Relaxed structures from a DFT study of a Si vacancy near the interface of SiO2 on Si0.75Ge0.25(001) strained to Si

They can include metastable forms and reference structures, such as a clean host or a free molecule. Learned potentials proposed many of the starting structures, and made any amorphous part.

A periodic cell (Ge20H6O69Si112), relaxed in HSE06:
207
Lattice="10.8886 0 0 0 10.8886 0 0.5327 0.1803 30.2467" pbc="T T T"
O 2.873 8.144 0.17
O 8.332 2.698 0.275
H 3.33 1.117 0.519
Si 1.61 7.197 0.64
Si 9 9.078 0.622
Si 4.065 9.197 0.622
Si 4.261 4.191 0.667
Si 7.433 7.259 0.742
Si 7.215 1.589 0.775
Si 9.555 3.636 0.854
Si 0.84 0.096 1.391
Si 3.147 0.197 1.673
Si 0.057 8.591 1.833
Si 2.709 5.473 1.933
Si 5.645 2.834 2.028
Si 8.496 5.513 1.978
Si 5.603 8.084 2.001
Si 8.231 10.814 2.086
Si 0.093 2.306 2.171
Si 1.461 3.951 3.289
Si 4.061 6.862 3.331
Si 9.802 7.001 3.327
Si 4.26 1.421 3.352
Si 7.044 4.177 3.357
Si 6.835 9.506 3.425
Si 9.646 1.098 3.578
Si 2.872 2.733 4.723
Ge 0.139 5.426 4.681
Ge 5.514 5.471 4.75
Si 8.315 8.2 4.727
Si 2.696 8.348 4.742
Si 8.317 2.695 4.792
Ge 0.379 10.534 4.773
Ge 5.506 10.888 4.801
Ge 1.514 1.328 6.126
Si 4.196 4.061 6.149
Si 9.657 4.074 6.132
Ge 1.523 6.807 6.135
Ge 6.951 6.84 6.143
Ge 6.928 1.383 6.192
Si 4.134 9.521 6.179
Si 9.671 9.459 6.189
Si 11.013 2.719 7.507
Si 2.89 5.434 7.54
Si 8.302 5.412 7.514
Si 5.549 8.191 7.528
Si 8.332 10.881 7.536
Si 5.546 2.742 7.556
Si 10.988 8.102 7.56
Si 2.851 10.89 7.576
Si 4.192 1.386 8.898
Si 9.65 1.38 8.901
Si 1.52 4.046 8.869
Si 6.952 4.069 8.893
Si 4.212 6.827 8.907
Si 9.637 6.758 8.9
Si 1.478 9.49 8.883
Si 6.939 9.528 8.881
Si 8.294 8.148 10.222
Si 2.881 2.739 10.276
Si 8.305 2.738 10.287
Ge 5.58 5.43 10.285
Ge 11.011 5.376 10.265
Si 2.854 8.191 10.274
Ge 5.545 10.902 10.266
Ge 11 10.854 10.281
Si 9.598 9.468 11.634
Ge 1.536 1.359 11.675
Ge 6.899 1.41 11.705
Si 4.22 4.067 11.691
Si 9.659 4.05 11.702
Ge 1.517 6.778 11.668
Ge 6.975 6.824 11.699
Si 4.172 9.56 11.674
Si 11.04 2.706 13.041
Si 10.94 8.101 12.997
Si 5.551 8.229 12.994
Si 8.229 10.81 12.982
Si 2.918 5.427 13.067
Si 8.339 5.424 13.088
Si 2.867 10.895 13.127
Si 5.536 2.779 13.156
Si 9.611 1.279 14.238
Si 1.427 9.425 14.309
Si 1.557 4.048 14.394
Si 4.267 6.883 14.372
Si 6.876 9.519 14.419
Si 6.977 4.133 14.493
Si 9.645 6.8 14.484
Si 4.184 1.414 14.553
Si 10.899 10.747 15.573
Si 8.376 2.644 15.675
Si 2.81 8.155 15.7
Ge 11.094 5.409 15.791
Ge 5.775 5.742 15.84
Si 8.261 8.209 15.792
Si 3.021 2.969 15.933
Ge 5.58 10.912 15.896
O 1.065 0.877 16.301
Si 10.073 3.618 16.95
Si 7.304 1.164 17.133
Si 4.207 4.596 17.071
Si 1.814 6.567 17.11
Si 3.963 9.608 17.096
Si 9.411 9.75 17.067
Si 0.803 2.009 17.429
O 2.31 2.622 17.426
Ge 6.938 7.181 17.508
O 3.026 5.599 17.633
O 8.371 10.905 17.621
H 3.03 10.537 17.788
O 5.025 3.979 18.334
H 9.627 3.998 18.301
O 6.816 2.027 18.426
O 1.095 7.205 18.421
O 9.99 8.954 18.377
Si 5.346 8.577 18.625
O 11.191 1.238 18.757
Si 6.324 3.413 19.099
Si 10.628 7.678 19.15
O 7.546 4.484 19.156
O 9.589 6.424 19.197
Si 8.012 6.032 19.398
O 5.933 9.875 19.462
O 4.783 7.55 19.782
Si 10.918 1.271 20.344
O 5.846 3.112 20.594
O 11.037 8.174 20.63
O 9.332 1.223 20.715
O 0.674 2.638 20.873
O 4.639 0.808 21.018
O 7.759 6.331 20.987
Si 5.642 10.437 20.957
O 0.693 10.81 20.959
O 3.259 2.993 21.22
Si 4.588 7.697 21.388
Si 4.711 2.364 21.457
O 1.607 4.994 21.604
Si 10.918 9.47 21.585
O 7.038 10.941 21.566
O 3.064 7.29 21.729
Si 8.594 0.295 21.831
Si 1.786 3.377 21.77
O 4.946 9.229 21.789
O 9.339 9.749 21.831
O 5.555 6.723 22.227
Si 7.04 6.134 22.432
Si 2.334 6.097 22.536
O 6.98 4.575 22.881
O 5.197 2.56 22.988
O 0.751 9.182 22.987
O 8.755 1 23.268
O 1.519 2.852 23.269
O 3.463 5.27 23.345
O 1.311 6.71 23.614
O 7.753 6.96 23.631
Si 6.19 3.521 23.833
H 1.955 3.262 24.02
Si 0.665 8.083 24.16
O 10.038 7.776 24.548
Si 8.08 1.223 24.71
O 7.193 2.574 24.666
O 5.323 4.374 24.902
Si 3.91 5.143 24.881
Si 8.596 7.252 24.982
O 7.167 10.806 25.065
O 1.434 8.64 25.44
O 2.737 4.242 25.548
O 4.044 6.604 25.537
O 9.279 1.44 25.772
O 8.738 5.873 25.834
O 7.947 8.419 25.909
O 5.435 8.845 25.982
Si 6.866 9.61 26.125
H 2.83 10.636 26.122
O 0.688 2.785 26.321
Si 2.142 9.449 26.639
Si 4.527 7.672 26.654
Si 1.962 3.635 26.826
Si 10.132 2.264 26.864
O 9.31 3.614 27.241
Si 8.917 5.189 27.29
O 3.232 8.413 27.283
O 2.974 2.647 27.599
O 6.905 10.358 27.565
O 5.2 4.105 27.717
O 1.018 9.915 27.705
O 1.558 4.881 27.766
O 5.348 6.805 27.756
O 10.425 1.238 28.089
O 7.513 5.312 28.065
O 10.082 6.001 28.098
O 5.166 1.446 28.212
Si 5.937 5.416 28.346
Si 4.38 2.849 28.357
Si 6.124 0.247 28.749
Si 11.035 10.775 28.759
Si 0.553 5.527 28.85
O 9.832 9.849 29.344
O 5.271 9.992 29.508
O 1.324 6.738 29.6
H 7.578 7.191 29.587
O 7.197 0.967 29.714
O 4.066 3.311 29.883
O 11.025 4.361 29.885
O 1.112 0.278 30.002
O 5.679 5.375 29.951

A periodic cell (Ge20H6O69Si112, charge -1, net moment 1 μB), relaxed in HSE06:
207
Lattice="10.8886 0 0 0 10.8886 0 0.5327 0.1803 30.2467" pbc="T T T"
O 2.846 8.039 0.097
O 8.337 2.641 0.306
Si 4.019 9.12 0.491
Si 1.645 7.033 0.624
Si 4.316 4.053 0.673
Si 7.552 7.349 0.744
Si 7.215 1.532 0.805
Si 9.539 3.633 0.849
Si 9.227 9.136 0.795
H 3.331 10.255 1.166
Si 1.628 0.686 1.425
Si 2.783 5.392 1.901
Si 8.383 5.452 1.948
Si 5.636 8.14 1.914
Si 0.108 8.184 2.009
Si 5.584 2.699 2.072
Si 8.281 10.843 2.135
Si 0.185 2.478 2.202
Si 3.913 1.335 3.119
Si 4.163 6.827 3.24
Si 1.379 9.791 3.155
Si 6.921 4.164 3.331
Si 1.459 4.076 3.368
Si 9.658 6.811 3.375
Si 6.788 9.575 3.401
Si 9.564 1.341 3.538
Si 2.826 8.365 4.5
Ge 5.368 0.12 4.659
Si 2.885 2.769 4.681
Ge 5.485 5.482 4.713
Si 8.246 8.216 4.69
Si 8.238 2.822 4.754
Ge 0.102 5.449 4.767
Ge 10.947 10.849 4.832
Ge 1.526 6.951 6.024
Ge 1.488 1.433 6.114
Ge 6.853 1.429 6.101
Si 4.151 4.113 6.134
Ge 6.905 6.86 6.121
Si 4.124 9.566 6.08
Si 9.615 4.093 6.164
Si 9.557 9.503 6.177
Si 8.236 0.044 7.498
Si 5.517 2.792 7.514
Si 10.98 2.756 7.525
Si 2.837 5.53 7.47
Si 8.268 5.463 7.505
Si 5.499 8.239 7.475
Si 10.98 8.193 7.491
Si 2.811 10.911 7.495
Si 4.151 1.422 8.834
Si 1.483 4.132 8.831
Si 9.628 6.831 8.845
Si 9.596 1.404 8.877
Si 6.917 4.109 8.872
Si 4.168 6.88 8.869
Si 1.449 9.552 8.853
Si 6.876 9.576 8.85
Ge 5.491 0.061 10.236
Si 2.852 2.795 10.218
Ge 10.977 5.443 10.237
Ge 5.538 5.478 10.248
Si 2.82 8.243 10.245
Si 8.269 8.208 10.174
Si 8.271 2.779 10.263
Ge 10.962 10.897 10.257
Ge 1.509 1.415 11.631
Ge 1.491 6.827 11.647
Si 9.572 9.505 11.614
Ge 6.866 1.446 11.678
Si 4.191 4.105 11.658
Si 9.632 4.097 11.669
Ge 6.953 6.869 11.652
Si 4.137 9.605 11.653
Si 11.019 2.755 13.01
Si 2.894 5.467 13.04
Si 10.917 8.143 12.983
Si 5.533 8.271 12.96
Si 8.207 10.853 12.961
Si 5.508 2.818 13.131
Si 8.312 5.468 13.056
Si 2.834 10.947 13.097
Si 9.6 1.32 14.217
Si 4.255 6.921 14.343
Si 1.408 9.472 14.292
Si 1.538 4.085 14.373
Si 6.858 9.554 14.397
Si 4.158 1.451 14.533
Si 6.959 4.169 14.465
Si 9.624 6.83 14.464
Si 10.877 10.782 15.562
Si 8.361 2.682 15.655
Si 2.804 8.198 15.679
Ge 11.075 5.439 15.777
Ge 5.757 5.774 15.818
Si 8.243 8.239 15.774
Si 2.999 3.003 15.918
Ge 5.561 10.946 15.874
O 1.038 0.888 16.331
Si 10.06 3.642 16.942
Si 7.287 1.197 17.108
Si 4.191 4.629 17.052
Si 1.804 6.604 17.08
Si 3.964 9.635 17.097
Si 9.39 9.779 17.053
Si 0.79 2.034 17.444
O 2.293 2.656 17.415
Ge 6.93 7.205 17.492
O 3.012 5.635 17.616
O 8.355 10.939 17.608
H 3.031 10.559 17.797
O 5.006 4.013 18.324
H 9.615 4.026 18.293
O 6.794 2.055 18.407
O 1.092 7.252 18.393
O 9.977 8.993 18.372
Si 5.358 8.604 18.626
O 11.213 1.282 18.8
Si 6.308 3.442 19.079
O 7.536 4.508 19.129
Si 10.629 7.714 19.131
O 9.594 6.455 19.172
Si 8.018 6.052 19.374
O 5.97 9.883 19.479
O 4.797 7.573 19.785
Si 10.955 1.282 20.389
O 5.846 3.143 20.582
O 11.058 8.189 20.615
O 9.372 1.228 20.773
O 0.717 2.642 20.936
O 4.688 0.812 21.032
O 7.798 6.318 20.975
Si 5.69 10.44 20.979
O 0.726 10.81 20.993
O 3.296 2.991 21.297
Si 4.632 7.696 21.395
Si 4.759 2.367 21.479
Si 10.954 9.458 21.607
O 7.083 10.944 21.603
O 1.635 4.997 21.708
Si 1.822 3.375 21.845
O 3.117 7.276 21.758
O 4.995 9.226 21.807
Si 8.641 0.284 21.881
O 9.376 9.734 21.855
O 5.604 6.709 22.213
Si 7.089 6.117 22.424
Si 2.416 6.094 22.608
O 7.045 4.561 22.888
O 5.303 2.527 22.995
O 0.785 9.143 23.007
O 8.837 0.955 23.331
O 1.552 2.831 23.334
O 3.561 5.238 23.363
O 7.799 6.954 23.613
O 1.48 6.745 23.742
Si 6.286 3.491 23.851
H 1.991 3.233 24.088
Si 0.724 8.088 24.227
O 10.107 7.665 24.542
O 7.3 2.554 24.687
Si 8.163 1.185 24.777
O 5.405 4.322 24.922
Si 3.994 5.093 24.905
Si 8.646 7.194 24.975
O 7.224 10.78 25.102
O 1.368 8.738 25.538
O 2.808 4.198 25.554
O 4.137 6.554 25.551
O 8.72 5.798 25.803
O 9.342 1.358 25.875
O 8.036 8.382 25.899
O 5.522 8.792 25.999
Si 6.95 9.561 26.147
H 2.975 10.596 26.08
O 0.747 2.738 26.298
Si 4.603 7.627 26.671
Si 2.241 9.48 26.687
Si 2.022 3.576 26.825
Si 10.224 2.217 26.932
O 9.369 3.567 27.245
Si 8.946 5.135 27.27
O 3.294 8.367 27.255
O 3.033 2.578 27.581
O 7.01 10.28 27.596
O 5.226 4.07 27.709
O 1.597 4.805 27.767
O 5.406 6.764 27.786
O 1.292 10.047 27.861
O 10.132 5.986 27.995
O 5.264 1.398 28.095
O 7.558 5.256 28.074
O 10.614 1.279 28.2
Si 4.449 2.774 28.329
Si 5.98 5.359 28.368
Si 6.165 0.197 28.722
Si 0.558 5.476 28.808
Si 11.343 10.9 28.961
O 5.211 9.973 29.401
O 1.334 6.667 29.56
H 7.749 7.316 29.562
O 10.182 9.932 29.559
O 7.186 0.906 29.738
O 10.944 4.336 29.818
O 4.162 3.137 29.878
O 5.705 5.285 29.96
O 1.43 0.465 30.176

A periodic cell (Ge20H6O69Si112, charge -2), relaxed in HSE06:
207
Lattice="10.8886 0 0 0 10.8886 0 0.5327 0.1803 30.2467" pbc="T T T"
O 2.923 7.912 0.047
O 8.351 2.627 0.325
Si 1.68 6.961 0.589
H 2.789 1.123 0.704
Si 4.354 4.056 0.721
Si 7.238 1.506 0.836
Si 9.553 3.636 0.843
Si 7.588 7.348 0.783
Si 3.78 9.107 0.844
Si 9.264 9.099 0.794
Si 1.45 0.749 1.19
Si 2.844 5.381 1.936
Si 0.263 8.242 1.935
Si 5.679 8.152 1.948
Si 8.478 5.476 1.97
Si 5.633 2.674 2.112
Si 8.355 10.826 2.141
Si 0.218 2.509 2.197
Si 2.008 9.794 2.605
Si 4.059 1.249 3.242
Si 7.042 4.126 3.337
Si 4.298 6.751 3.253
Si 1.563 4.036 3.393
Si 9.824 6.857 3.352
Si 6.892 9.537 3.428
Si 9.697 1.258 3.561
Ge 2.949 8.352 4.475
Ge 0.342 10.692 4.632
Ge 5.534 0.091 4.739
Si 2.969 2.719 4.723
Si 8.376 2.782 4.739
Ge 5.609 5.422 4.727
Si 8.383 8.212 4.698
Ge 0.229 5.468 4.775
Si 1.597 6.961 6.021
Ge 1.515 1.375 6.088
Ge 6.984 1.444 6.133
Si 4.225 4.105 6.139
Si 9.709 4.101 6.148
Ge 7.003 6.859 6.108
Si 4.234 9.567 6.127
Si 9.72 9.561 6.108
Si 2.897 5.561 7.435
Si 0.179 8.191 7.448
Si 0.176 2.751 7.507
Si 5.595 2.79 7.519
Si 8.348 5.455 7.497
Si 5.602 8.23 7.49
Si 2.88 10.914 7.493
Si 8.362 10.918 7.484
Si 4.22 1.419 8.83
Si 1.557 4.141 8.804
Si 9.708 6.839 8.82
Si 1.526 9.537 8.837
Si 6.977 9.579 8.842
Si 9.678 1.409 8.872
Si 6.992 4.11 8.871
Si 4.24 6.879 8.862
Si 2.916 2.803 10.2
Ge 11.044 5.442 10.218
Ge 5.599 5.471 10.241
Si 2.886 8.237 10.241
Si 8.345 8.203 10.165
Ge 5.562 10.939 10.222
Ge 11.034 10.886 10.24
Si 8.337 2.771 10.26
Ge 1.568 1.417 11.613
Ge 1.543 6.826 11.642
Ge 7.008 6.873 11.637
Si 9.632 9.508 11.604
Si 4.196 9.608 11.644
Ge 6.919 1.443 11.673
Si 4.244 4.105 11.651
Si 9.691 4.103 11.656
Si 11.069 2.751 12.994
Si 2.94 5.459 13.035
Si 8.358 5.467 13.043
Si 10.96 8.145 12.977
Si 5.58 8.268 12.951
Si 8.257 10.846 12.954
Si 5.547 2.812 13.125
Si 2.884 10.95 13.087
Si 9.644 1.321 14.205
Si 4.29 6.922 14.333
Si 1.443 9.482 14.279
Si 1.578 4.079 14.367
Si 6.995 4.169 14.448
Si 6.896 9.553 14.39
Si 4.19 1.455 14.536
Si 9.655 6.837 14.456
Si 8.388 2.677 15.635
Si 10.902 10.777 15.557
Si 2.821 8.191 15.66
Ge 11.105 5.439 15.756
Ge 5.78 5.761 15.807
Si 8.255 8.225 15.779
Si 3.01 2.991 15.935
Ge 5.593 10.942 15.866
O 1.042 0.871 16.372
Si 10.07 3.658 16.921
Si 4.209 4.626 17.046
Si 9.404 9.77 17.038
Si 7.315 1.198 17.097
Si 1.821 6.6 17.071
Si 3.974 9.633 17.065
O 2.287 2.653 17.433
Si 0.776 2.043 17.451
Ge 6.928 7.195 17.5
O 3.037 5.641 17.611
O 8.379 10.938 17.605
H 3.048 10.56 17.771
O 5.032 4.023 18.321
H 9.611 4.055 18.264
O 6.829 2.066 18.396
O 1.092 7.229 18.389
O 9.993 8.988 18.362
Si 5.324 8.585 18.61
O 11.135 1.318 18.804
Si 6.327 3.441 19.078
Si 10.634 7.708 19.125
O 7.548 4.511 19.177
O 9.586 6.462 19.204
Si 8.008 6.066 19.403
O 5.907 9.88 19.462
O 4.736 7.57 19.774
Si 10.885 1.308 20.394
O 5.835 3.115 20.568
O 11.067 8.198 20.605
O 9.313 1.259 20.837
O 0.656 2.665 20.929
O 4.617 0.821 21.015
O 7.765 6.355 21.002
Si 5.612 10.441 20.952
O 0.667 10.833 20.973
O 3.252 3.026 21.217
Si 4.703 2.382 21.44
Si 4.56 7.701 21.382
Si 10.906 9.474 21.577
O 7.009 10.937 21.562
O 1.579 5.008 21.679
Si 1.788 3.39 21.81
O 3.044 7.293 21.757
O 4.915 9.234 21.788
O 9.315 9.718 21.782
Si 8.56 0.256 21.88
O 5.537 6.718 22.202
Si 7.029 6.154 22.441
Si 2.316 6.118 22.598
O 6.988 4.591 22.892
O 5.202 2.575 22.967
O 0.712 9.193 22.994
O 1.562 2.82 23.295
O 8.669 0.811 23.381
O 3.451 5.283 23.386
O 7.702 7.006 23.645
O 1.305 6.756 23.674
Si 6.2 3.517 23.83
H 2.006 3.206 24.057
Si 0.624 8.125 24.203
O 7.187 2.542 24.647
O 9.987 7.811 24.556
Si 8.011 1.157 24.812
O 5.332 4.361 24.899
Si 3.891 5.076 24.918
Si 8.548 7.277 25.009
O 7.056 10.824 25.314
O 2.751 4.085 25.508
O 1.357 8.719 25.486
O 3.96 6.504 25.635
O 9.24 1.393 25.822
O 8.7 5.87 25.799
O 7.905 8.421 25.971
O 5.382 8.73 25.986
H 2.917 10.591 26.105
O 0.69 2.652 26.302
Si 6.761 9.543 26.288
Si 4.471 7.594 26.722
Si 2.154 9.477 26.679
Si 1.955 3.52 26.806
Si 10.117 2.226 26.891
O 9.321 3.613 27.175
Si 8.906 5.18 27.259
O 3.182 8.373 27.303
O 2.972 2.589 27.627
O 5.18 4.07 27.716
O 1.5 4.798 27.653
O 5.314 6.752 27.817
O 1.114 10.048 27.762
O 6.654 10.111 27.803
O 7.503 5.288 28.027
O 10.087 6 28.018
O 10.377 1.24 28.14
O 5.182 1.404 28.189
Si 4.392 2.796 28.376
Si 5.936 5.358 28.384
Si 0.53 5.442 28.777
Si 5.97 0.189 28.943
Si 11.125 10.864 28.861
O 1.388 6.572 29.517
O 10.039 9.842 29.484
H 7.815 7.298 29.595
O 7.158 0.889 29.776
O 10.93 4.273 29.758
O 4.128 3.214 29.906
O 4.927 10.251 29.857
O 1.17 0.513 30.043
O 5.752 5.262 29.982

A periodic cell (Ge20H6O69Si112, charge -2), relaxed in HSE06:
207
Lattice="10.8886 0 0 0 10.8886 0 0.5327 0.1803 30.2467" pbc="T T T"
O 2.941 7.892 0.029
O 8.36 2.62 0.323
Si 1.691 6.955 0.582
H 2.808 1.116 0.693
Si 4.364 4.063 0.723
Si 7.248 1.5 0.837
Si 9.567 3.62 0.845
Si 7.607 7.339 0.783
Si 3.806 9.084 0.819
Si 9.282 9.096 0.802
Si 1.478 0.732 1.196
Si 2.85 5.387 1.943
Si 5.694 8.144 1.942
Si 0.289 8.238 1.94
Si 8.487 5.466 1.967
Si 5.64 2.674 2.108
Si 8.367 10.824 2.145
Si 0.229 2.484 2.201
Si 2.088 9.764 2.581
Si 4.065 1.249 3.235
Si 7.037 4.133 3.335
Si 4.284 6.784 3.268
Si 9.824 6.857 3.344
Si 1.564 4.026 3.384
Si 6.897 9.538 3.424
Si 9.706 1.246 3.576
Si 2.977 8.391 4.439
Ge 5.537 0.093 4.734
Si 2.965 2.712 4.722
Si 8.372 2.782 4.736
Ge 5.598 5.434 4.727
Si 8.384 8.214 4.7
Ge 0.335 10.661 4.652
Ge 0.212 5.448 4.752
Ge 1.613 7.006 5.978
Ge 1.501 1.374 6.085
Ge 6.977 1.449 6.133
Si 4.221 4.103 6.137
Si 9.702 4.1 6.149
Ge 7 6.861 6.106
Si 4.213 9.562 6.094
Si 9.691 9.576 6.127
Si 2.908 5.559 7.44
Si 0.171 2.754 7.507
Si 5.59 2.792 7.519
Si 8.344 5.459 7.497
Si 0.155 8.216 7.461
Si 5.586 8.232 7.475
Si 2.872 10.913 7.482
Si 8.34 10.927 7.498
Si 4.213 1.416 8.824
Si 1.551 4.147 8.802
Si 9.702 6.841 8.822
Si 1.521 9.546 8.841
Si 6.955 9.582 8.841
Si 9.673 1.414 8.875
Si 6.988 4.112 8.871
Si 4.24 6.882 8.863
Si 2.911 2.804 10.195
Ge 11.04 5.446 10.219
Ge 5.599 5.475 10.243
Si 2.881 8.24 10.24
Si 8.334 8.207 10.161
Ge 5.55 10.943 10.226
Ge 11.031 10.894 10.245
Si 8.334 2.776 10.263
Ge 1.566 1.423 11.615
Si 4.241 4.105 11.647
Ge 1.54 6.828 11.642
Ge 7.006 6.877 11.641
Si 9.626 9.511 11.6
Si 4.188 9.61 11.647
Ge 6.915 1.444 11.672
Si 9.688 4.106 11.658
Si 11.067 2.755 12.997
Si 2.938 5.46 13.033
Si 8.357 5.47 13.045
Si 10.957 8.148 12.975
Si 5.577 8.271 12.952
Si 8.255 10.848 12.953
Si 5.545 2.814 13.124
Si 2.879 10.953 13.09
Si 9.643 1.323 14.205
Si 4.289 6.922 14.332
Si 1.439 9.483 14.279
Si 1.578 4.081 14.368
Si 6.993 4.17 14.448
Si 6.895 9.554 14.39
Si 4.19 1.456 14.536
Si 9.655 6.839 14.457
Si 8.387 2.679 15.635
Si 10.902 10.78 15.558
Si 2.821 8.192 15.659
Ge 11.105 5.441 15.757
Ge 5.78 5.762 15.806
Si 8.255 8.228 15.779
Si 3.01 2.992 15.935
Ge 5.593 10.943 15.867
O 1.043 0.873 16.37
Si 10.07 3.659 16.92
Si 4.21 4.627 17.046
Si 9.404 9.772 17.039
Si 7.315 1.199 17.097
Si 1.822 6.601 17.071
Si 3.975 9.633 17.065
O 2.287 2.654 17.433
Si 0.777 2.044 17.451
Ge 6.929 7.195 17.5
O 3.038 5.642 17.611
O 8.379 10.939 17.606
H 3.048 10.56 17.77
O 5.033 4.024 18.322
H 9.612 4.056 18.263
O 6.829 2.067 18.397
O 1.095 7.232 18.388
O 9.993 8.989 18.362
Si 5.327 8.584 18.61
O 11.137 1.317 18.803
Si 6.327 3.442 19.079
Si 10.636 7.709 19.124
O 7.549 4.511 19.177
O 9.589 6.462 19.201
Si 8.011 6.065 19.402
O 5.912 9.877 19.463
O 4.739 7.569 19.773
Si 10.889 1.306 20.393
O 5.835 3.116 20.568
O 11.07 8.197 20.604
O 9.318 1.254 20.835
O 0.66 2.663 20.928
O 4.624 0.817 21.018
O 7.772 6.353 21.002
Si 5.619 10.437 20.955
O 0.673 10.831 20.973
O 3.256 3.019 21.226
Si 4.708 2.378 21.444
Si 4.566 7.697 21.382
Si 10.914 9.472 21.578
O 7.016 10.931 21.567
O 1.584 5.004 21.682
Si 1.79 3.386 21.814
O 3.05 7.288 21.758
O 4.922 9.229 21.789
O 9.323 9.716 21.788
Si 8.568 0.253 21.882
O 5.543 6.712 22.199
Si 7.035 6.149 22.44
Si 2.324 6.113 22.6
O 6.995 4.586 22.89
O 5.213 2.568 22.969
O 0.724 9.188 22.992
O 1.558 2.816 23.298
O 8.682 0.814 23.381
O 3.46 5.277 23.386
O 7.704 6.999 23.647
O 1.317 6.752 23.679
Si 6.21 3.512 23.831
H 2.009 3.198 24.058
Si 0.631 8.121 24.201
O 9.993 7.806 24.547
O 7.199 2.54 24.65
Si 8.023 1.155 24.813
O 5.341 4.355 24.901
Si 3.9 5.07 24.918
Si 8.557 7.271 25.008
O 7.066 10.819 25.305
O 2.76 4.079 25.508
O 1.357 8.716 25.488
O 3.971 6.499 25.634
O 9.248 1.383 25.829
O 8.714 5.864 25.799
O 7.915 8.415 25.97
O 5.392 8.728 25.981
H 2.921 10.589 26.101
O 0.701 2.642 26.301
Si 6.773 9.54 26.281
Si 4.481 7.591 26.718
Si 2.161 9.474 26.677
Si 1.964 3.512 26.805
Si 10.129 2.217 26.895
O 9.332 3.605 27.177
Si 8.915 5.173 27.258
O 3.191 8.369 27.297
O 2.982 2.583 27.628
O 5.185 4.072 27.717
O 1.507 4.789 27.652
O 5.326 6.753 27.814
O 1.127 10.043 27.767
O 6.669 10.115 27.793
O 7.511 5.283 28.024
O 10.095 5.99 28.023
O 10.395 1.236 28.148
O 5.195 1.409 28.196
Si 4.399 2.799 28.38
Si 5.945 5.359 28.382
Si 0.539 5.432 28.778
Si 5.984 0.187 28.937
Si 11.139 10.856 28.869
O 1.397 6.563 29.513
O 10.05 9.836 29.49
H 7.829 7.305 29.592
O 7.17 0.879 29.778
O 10.944 4.262 29.762
O 4.939 10.239 29.839
O 4.13 3.225 29.908
O 5.762 5.267 29.981
O 1.185 0.492 30.056
